Relaxed structures: C2/c LaNbO4(010) on Fd-3m C(111)

2 cells of LaNbO4(010) on 10 of C(111), with [001] along [10-1]; the film is strained by −0.1% and −4.6% in the plane and +1.9% along its normal. The learned potential PET-MAD placed the film on the substrate, for up to three pairs of terminations. DFT then relaxed up to 6 Å on each side of the interface, with the rest of the substrate held and the rest of the film rigid, and the same atoms of each slab alone.

The interface (140 C, 10 H, 16 La, 16 Nb and 64 O atoms), relaxed in r2SCAN+rVV10:
246
Lattice="-5.0329 0 0 -1.2582 -10.8966 0 0 0 51.2" pbc="T T F"
H -5.031 -10.17 6.847
H -2.515 -10.17 6.847
H -3.773 -7.991 6.847
H -1.257 -7.991 6.847
H -5.031 -5.812 6.847
H -2.515 -5.812 6.847
H -3.773 -3.632 6.847
H -1.257 -3.632 6.847
H -5.031 -1.453 6.847
H -2.515 -1.453 6.847
C -5.032 -10.171 7.947
C -2.516 -10.171 7.947
C -3.774 -7.991 7.947
C -1.258 -7.991 7.947
C -5.032 -5.812 7.947
C -2.516 -5.812 7.947
C -3.774 -3.633 7.947
C -1.258 -3.633 7.947
C -5.032 -1.453 7.947
C -2.516 -1.453 7.947
C -3.774 -9.444 8.431
C -1.258 -9.444 8.431
C -5.032 -7.265 8.431
C -2.516 -7.265 8.431
C -3.774 -5.086 8.431
C -1.258 -5.086 8.431
C -5.032 -2.906 8.431
C -2.516 -2.906 8.431
C -3.774 -0.727 8.431
C -1.258 -0.727 8.431
C -3.775 -9.444 9.973
C -1.258 -9.444 9.973
C -5.033 -7.265 9.973
C -2.516 -7.265 9.973
C -3.775 -5.085 9.973
C -1.258 -5.085 9.973
C -5.033 -2.906 9.973
C -2.516 -2.906 9.973
C -3.775 -0.727 9.973
C -1.258 -0.727 9.973
C -5.033 -8.718 10.486
C -2.516 -8.718 10.486
C -3.774 -6.538 10.486
C -1.258 -6.538 10.486
C -5.033 -4.359 10.486
C -2.516 -4.359 10.486
C -3.774 -2.18 10.486
C -1.258 -2.18 10.486
C -2.516 0 10.486
C 0 0 10.486
C -5.033 -8.717 12.023
C -2.517 -8.717 12.023
C -3.775 -6.538 12.023
C -1.258 -6.538 12.023
C -5.033 -4.359 12.023
C -2.517 -4.359 12.023
C -3.775 -2.179 12.023
C -1.258 -2.179 12.023
C -2.517 0 12.023
C 0 0 12.023
C -5.033 -10.17 12.537
C -2.517 -10.17 12.537
C -3.775 -7.991 12.537
C -1.258 -7.991 12.537
C -5.033 -5.811 12.537
C -2.517 -5.811 12.537
C -3.775 -3.632 12.537
C -1.258 -3.632 12.537
C -5.033 -1.453 12.537
C -2.517 -1.453 12.537
C -5.033 -10.17 14.078
C -2.517 -10.17 14.078
C -3.775 -7.991 14.078
C -1.258 -7.991 14.078
C -5.033 -5.811 14.078
C -2.517 -5.811 14.078
C -3.775 -3.632 14.078
C -1.258 -3.632 14.078
C -5.033 -1.453 14.078
C -2.517 -1.453 14.078
C -3.775 -9.444 14.592
C -1.258 -9.444 14.592
C -5.033 -7.264 14.592
C -2.517 -7.264 14.592
C -3.775 -5.085 14.592
C -1.258 -5.085 14.592
C -5.033 -2.906 14.592
C -2.517 -2.906 14.592
C -3.775 -0.726 14.592
C -1.258 -0.726 14.592
C -3.775 -9.444 16.133
C -1.258 -9.444 16.133
C -5.033 -7.264 16.133
C -2.517 -7.264 16.133
C -3.775 -5.085 16.133
C -1.258 -5.085 16.133
C -5.033 -2.906 16.133
C -2.517 -2.906 16.133
C -3.775 -0.726 16.133
C -1.258 -0.726 16.133
C -5.033 -8.717 16.646
C -2.517 -8.717 16.646
C -3.775 -6.538 16.646
C -1.258 -6.538 16.646
C -5.033 -4.359 16.646
C -2.517 -4.359 16.646
C -3.775 -2.179 16.646
C -1.258 -2.179 16.646
C -2.517 0 16.646
C 0 0 16.646
C -1.264 -10.89 18.193
C -5.028 -8.724 18.193
C -2.523 -8.718 18.189
C -3.769 -6.538 18.187
C -1.25 -6.536 18.196
C -5.037 -4.357 18.192
C -2.522 -4.358 18.182
C -3.779 -2.175 18.201
C -1.264 -2.178 18.201
C -2.518 -0.004 18.195
C -5.03 -10.177 18.698
C -2.528 -10.166 18.699
C -3.773 -7.993 18.683
C -1.256 -7.996 18.654
C -5.02 -5.802 18.703
C -2.509 -5.806 18.691
C -3.779 -3.635 18.701
C -1.275 -3.638 18.705
C -2.519 -1.456 18.721
C -5.038 -1.439 18.707
C -5.049 -10.175 20.276
C -2.52 -10.148 20.27
C -3.772 -7.979 20.256
C -1.258 -7.993 20.294
C -4.999 -5.82 20.281
C -2.501 -5.823 20.251
C -3.799 -3.644 20.252
C -1.267 -3.636 20.274
C -5.03 -1.445 20.284
C -2.546 -1.448 20.299
C -5.029 -7.267 20.644
C -1.26 -9.432 20.681
C -2.502 -7.267 20.665
C -1.233 -5.118 20.745
C -5.053 -2.905 20.713
C -1.27 -0.711 20.747
C -3.801 -9.422 20.757
C -3.739 -5.085 20.813
C -2.563 -2.931 20.779
C -3.774 -0.713 20.795
O -3.907 -9.299 22.175
O -1.209 -5.274 22.187
O -2.689 -3.053 22.217
O -1.274 -0.674 22.177
La -1.044 -7.908 22.881
Nb -2.986 -4.999 23.116
La -5.233 -2.627 23.103
Nb -3.708 -10.772 23.495
O -3.471 -6.707 23.61
O -2.317 -9.545 24.235
O -3.744 -1.113 24.243
O -1.644 -4.169 24.428
O -4.147 -4.202 24.586
O -4.862 -9.529 24.74
O -1.239 -1.075 24.868
O -1.071 -6.912 25.192
Nb -6.186 -10.712 25.601
Nb -5.504 -5.25 25.715
La -3.327 -7.98 25.959
La -2.715 -2.589 26.081
O -4.019 -5.845 26.695
O -2.211 -9.88 26.885
O -3.778 -0.591 26.869
O -1.437 -4.434 27.05
O -4.691 -8.751 27.961
O -1.9 -7.176 27.961
O -4.062 -3.303 27.961
O -1.271 -1.728 27.961
La -3.612 -10.689 28.812
La -2.982 -5.241 28.812
Nb -5.813 -7.964 29.2
Nb -5.184 -2.516 29.2
O -1.985 -9.243 29.98
O -4.608 -6.686 29.981
O -1.356 -3.795 29.98
O -3.979 -1.238 29.981
O -4.502 -9.244 30.713
O -2.091 -6.685 30.711
O -3.873 -3.795 30.713
O -1.462 -1.236 30.711
Nb -3.296 -7.964 31.491
Nb -2.667 -2.516 31.491
La -6.128 -10.69 31.88
La -5.498 -5.241 31.88
O -2.174 -8.753 32.729
O -4.414 -7.175 32.733
O -1.545 -3.304 32.729
O -3.785 -1.727 32.733
O -4.731 -9.901 33.805
O -1.86 -6.027 33.805
O -4.102 -4.452 33.805
O -1.231 -0.578 33.805
La -5.813 -7.965 34.656
La -5.184 -2.517 34.656
Nb -3.611 -10.688 35.044
Nb -2.982 -5.24 35.044
O -2.406 -9.41 35.826
O -4.187 -6.519 35.824
O -1.777 -3.962 35.826
O -3.558 -1.071 35.824
O -4.922 -9.409 36.555
O -1.671 -6.52 36.557
O -4.293 -3.961 36.555
O -1.042 -1.071 36.557
Nb -6.127 -10.688 37.335
Nb -5.498 -5.24 37.335
La -3.296 -7.965 37.725
La -2.667 -2.517 37.725
O -2.212 -9.899 38.577
O -4.376 -6.029 38.573
O -1.583 -4.451 38.577
O -3.747 -0.58 38.573
O -4.692 -8.757 39.656
O -1.904 -7.169 39.657
O -4.063 -3.309 39.656
O -1.275 -1.721 39.657
La -3.609 -10.685 40.487
La -2.98 -5.237 40.487
Nb -5.813 -7.962 40.895
Nb -5.184 -2.513 40.895
O -2.011 -9.263 41.625
O -4.58 -6.66 41.623
O -1.382 -3.815 41.625
O -3.951 -1.212 41.623
O -4.588 -9.19 42.428
O -2.001 -6.733 42.429
O -3.958 -3.742 42.428
O -1.372 -1.284 42.429
Nb -3.297 -7.959 43.197
Nb -2.668 -2.511 43.197
La -6.128 -10.684 43.494
La -5.499 -5.236 43.494
O -2.425 -9.031 44.387
O -4.167 -6.886 44.387
O -1.796 -3.583 44.387
O -3.538 -1.437 44.387

The slab of Fd-3m C(111) alone (140 C and 10 H atoms), relaxed in r2SCAN+rVV10:
150
Lattice="-5.0329 0 0 -1.2582 -10.8966 0 0 0 28" pbc="T T F"
H -5.031 -10.17 7.016
H -2.515 -10.17 7.016
H -3.773 -7.991 7.016
H -1.257 -7.991 7.016
H -5.031 -5.812 7.016
H -2.515 -5.812 7.016
H -3.773 -3.632 7.016
H -1.257 -3.632 7.016
H -5.031 -1.453 7.016
H -2.515 -1.453 7.016
C -5.032 -10.171 8.116
C -2.516 -10.171 8.116
C -3.774 -7.991 8.116
C -1.258 -7.991 8.116
C -5.032 -5.812 8.116
C -2.516 -5.812 8.116
C -3.774 -3.633 8.116
C -1.258 -3.633 8.116
C -5.032 -1.453 8.116
C -2.516 -1.453 8.116
C -3.774 -9.444 8.6
C -1.258 -9.444 8.6
C -5.032 -7.265 8.6
C -2.516 -7.265 8.6
C -3.774 -5.086 8.6
C -1.258 -5.086 8.6
C -5.032 -2.906 8.6
C -2.516 -2.906 8.6
C -3.774 -0.727 8.6
C -1.258 -0.727 8.6
C -3.775 -9.444 10.142
C -1.258 -9.444 10.142
C -5.033 -7.265 10.142
C -2.516 -7.265 10.142
C -3.775 -5.085 10.142
C -1.258 -5.085 10.142
C -5.033 -2.906 10.142
C -2.516 -2.906 10.142
C -3.775 -0.727 10.142
C -1.258 -0.727 10.142
C -5.033 -8.718 10.654
C -2.516 -8.718 10.654
C -3.774 -6.538 10.654
C -1.258 -6.538 10.654
C -5.033 -4.359 10.654
C -2.516 -4.359 10.654
C -3.774 -2.18 10.654
C -1.258 -2.18 10.654
C -2.516 0 10.654
C 0 0 10.654
C -5.033 -8.717 12.192
C -2.517 -8.717 12.192
C -3.775 -6.538 12.192
C -1.258 -6.538 12.192
C -5.033 -4.359 12.192
C -2.517 -4.359 12.192
C -3.775 -2.179 12.192
C -1.258 -2.179 12.192
C -2.517 0 12.192
C 0 0 12.192
C -5.033 -10.17 12.705
C -2.517 -10.17 12.705
C -3.775 -7.991 12.705
C -1.258 -7.991 12.705
C -5.033 -5.811 12.705
C -2.517 -5.811 12.705
C -3.775 -3.632 12.705
C -1.258 -3.632 12.705
C -5.033 -1.453 12.705
C -2.517 -1.453 12.705
C -5.033 -10.17 14.246
C -2.517 -10.17 14.246
C -3.775 -7.991 14.246
C -1.258 -7.991 14.246
C -5.033 -5.811 14.246
C -2.517 -5.811 14.246
C -3.775 -3.632 14.246
C -1.258 -3.632 14.246
C -5.033 -1.453 14.246
C -2.517 -1.453 14.246
C -3.775 -9.444 14.76
C -1.258 -9.444 14.76
C -5.033 -7.264 14.76
C -2.517 -7.264 14.76
C -3.775 -5.085 14.76
C -1.258 -5.085 14.76
C -5.033 -2.906 14.76
C -2.517 -2.906 14.76
C -3.775 -0.726 14.76
C -1.258 -0.726 14.76
C -3.775 -9.444 16.301
C -1.258 -9.444 16.301
C -5.033 -7.264 16.301
C -2.517 -7.264 16.301
C -3.775 -5.085 16.301
C -1.258 -5.085 16.301
C -5.033 -2.906 16.301
C -2.517 -2.906 16.301
C -3.775 -0.726 16.301
C -1.258 -0.726 16.301
C -5.033 -8.717 16.815
C -2.517 -8.717 16.815
C -3.775 -6.538 16.815
C -1.258 -6.538 16.815
C -5.033 -4.359 16.815
C -2.517 -4.359 16.815
C -3.775 -2.179 16.815
C -1.258 -2.179 16.815
C -2.517 0 16.815
C 0 0 16.815
C -3.774 -10.894 18.373
C -5.032 -8.716 18.376
C -2.513 -8.716 18.372
C -3.772 -6.537 18.373
C -1.258 -6.538 18.372
C -5.032 -4.356 18.369
C -2.52 -4.357 18.369
C -3.775 -2.177 18.372
C -1.259 -2.18 18.372
C 0 -0.001 18.372
C -5.032 -5.809 18.847
C -5.034 -10.17 18.855
C -2.516 -10.168 18.856
C -3.771 -7.991 18.854
C -1.258 -7.99 18.86
C -2.514 -5.809 18.856
C -3.776 -3.63 18.852
C -1.26 -3.634 18.852
C -5.035 -1.454 18.858
C -2.516 -1.451 18.854
C -5.021 -10.167 20.548
C -2.505 -10.169 20.546
C -3.764 -7.987 20.538
C -1.248 -7.988 20.54
C -5.028 -5.81 20.539
C -2.507 -5.811 20.538
C -3.768 -3.633 20.549
C -1.252 -3.632 20.54
C -2.506 -1.455 20.542
C -5.024 -1.452 20.558
C -3.762 -9.438 20.81
C -1.247 -9.44 20.813
C -5.023 -7.261 20.808
C -2.505 -7.261 20.808
C -3.767 -5.089 20.809
C -1.251 -5.083 20.809
C -5.028 -2.908 20.813
C -2.509 -2.908 20.811
C -3.763 -0.725 20.811
C -1.251 -0.726 20.811

The strained slab of C2/c LaNbO4(010) alone (16 La, 16 Nb and 64 O atoms), relaxed in r2SCAN+rVV10:
96
Lattice="-5.0329 0 0 -1.2582 -10.8966 0 0 0 35.84" pbc="T T F"
O -4.25 -9.37 6.788
O -1.889 -6.062 6.788
O -3.621 -3.922 6.788
O -1.26 -0.614 6.788
La -5.587 -7.717 7.666
La -4.958 -2.269 7.666
Nb -3.384 -10.441 7.981
Nb -2.755 -4.993 7.981
O -2.074 -9.205 8.74
O -4.066 -6.23 8.739
O -1.444 -3.757 8.74
O -3.437 -0.781 8.739
O -4.653 -9.15 9.545
O -1.488 -6.286 9.545
O -4.024 -3.702 9.545
O -0.859 -0.837 9.545
Nb -5.901 -10.443 10.271
Nb -5.272 -4.994 10.271
La -3.07 -7.719 10.684
La -2.441 -2.271 10.684
O -1.982 -9.646 11.517
O -4.157 -5.792 11.516
O -1.353 -4.197 11.517
O -3.528 -0.344 11.516
O -4.465 -8.507 12.612
O -1.674 -6.932 12.612
O -3.836 -3.058 12.612
O -1.045 -1.484 12.612
La -3.385 -10.444 13.463
La -2.756 -4.996 13.463
Nb -5.587 -7.72 13.851
Nb -4.958 -2.272 13.851
O -1.759 -8.998 14.631
O -4.382 -6.442 14.632
O -1.129 -3.55 14.631
O -3.753 -0.993 14.632
O -4.276 -8.999 15.364
O -1.865 -6.44 15.362
O -3.646 -3.551 15.364
O -1.236 -0.992 15.362
Nb -3.07 -7.72 16.142
Nb -2.441 -2.271 16.142
La -5.901 -10.445 16.531
La -5.272 -4.997 16.531
O -1.948 -8.508 17.38
O -4.188 -6.931 17.384
O -1.319 -3.06 17.38
O -3.559 -1.482 17.384
O -4.505 -9.656 18.456
O -1.634 -5.782 18.456
O -3.876 -4.208 18.456
O -1.005 -0.334 18.456
La -5.587 -7.72 19.307
La -4.958 -2.272 19.307
Nb -3.385 -10.444 19.695
Nb -2.756 -4.996 19.695
O -2.18 -9.166 20.477
O -3.96 -6.274 20.475
O -1.551 -3.717 20.477
O -3.331 -0.826 20.475
O -4.696 -9.165 21.206
O -1.445 -6.275 21.208
O -4.066 -3.716 21.206
O -0.815 -0.827 21.208
Nb -5.901 -10.444 21.986
Nb -5.272 -4.995 21.986
La -3.07 -7.721 22.376
La -2.441 -2.273 22.376
O -1.986 -9.655 23.228
O -4.15 -5.784 23.224
O -1.357 -4.207 23.228
O -3.521 -0.336 23.224
O -4.466 -8.513 24.307
O -1.678 -6.925 24.308
O -3.837 -3.064 24.307
O -1.049 -1.477 24.308
La -3.383 -10.441 25.137
La -2.754 -4.993 25.137
Nb -5.587 -7.717 25.546
Nb -4.957 -2.269 25.546
O -1.785 -9.019 26.276
O -4.354 -6.415 26.274
O -1.156 -3.57 26.276
O -3.725 -0.967 26.274
O -4.361 -8.946 27.079
O -1.774 -6.488 27.08
O -3.732 -3.497 27.079
O -1.145 -1.04 27.08
Nb -3.071 -7.715 27.848
Nb -2.442 -2.267 27.848
La -5.902 -10.44 28.145
La -5.273 -4.992 28.145
O -2.199 -8.787 29.038
O -3.941 -6.641 29.038
O -1.57 -3.338 29.038
O -3.312 -1.193 29.038
